Relaxed structures: P63/mmc MoTe2(0001) on P63/mmc WS2(0001)

3 cells of MoTe2(0001) on 4 of WS2(0001), with [01-10] along [11-20]; the film is strained by +3.1% and +3.1% in the plane and −2.0% along its normal. The learned potential PET-MAD placed the film on the substrate, for up to three pairs of terminations. DFT then relaxed up to 6 Å on each side of the interface, with the rest of the substrate held and the rest of the film rigid, and the same atoms of each slab alone.

The strained slab of P63/mmc MoTe2(0001) alone (12 Mo and 24 Te atoms), relaxed in r2SCAN+rVV10:
36
Lattice="6.3348 0 0 -3.1674 5.4861 0 0 0 38.4" pbc="T T F"
Te 4.299 0.029 7.042
Te 1.131 1.858 7.042
Te -2.036 3.686 7.042
Mo 0.075 0.029 8.793
Mo 3.243 1.858 8.793
Mo 0.076 3.687 8.793
Te 4.299 0.029 10.546
Te 1.131 1.858 10.546
Te -2.036 3.687 10.546
Te 0.076 0.032 13.953
Te 3.244 1.86 13.953
Te 0.076 3.689 13.953
Mo 4.297 0.03 15.717
Mo 1.129 1.859 15.717
Mo -2.038 3.688 15.717
Te 0.074 0.029 17.478
Te 3.242 1.858 17.478
Te 0.074 3.687 17.478
Te 4.295 0.034 20.92
Te 1.128 1.862 20.92
Te -2.039 3.691 20.92
Mo 0.073 0.033 22.682
Mo 3.241 1.862 22.682
Mo 0.073 3.691 22.682
Te 4.296 0.03 24.445
Te 1.128 1.858 24.445
Te -2.039 3.687 24.445
Te 0.078 0.027 27.817
Te 3.245 1.855 27.817
Te 0.078 3.684 27.817
Mo 4.298 0.027 29.575
Mo 1.131 1.855 29.575
Mo -2.037 3.684 29.575
Te 0.077 0.024 31.332
Te 3.245 1.853 31.332
Te 0.077 3.682 31.332
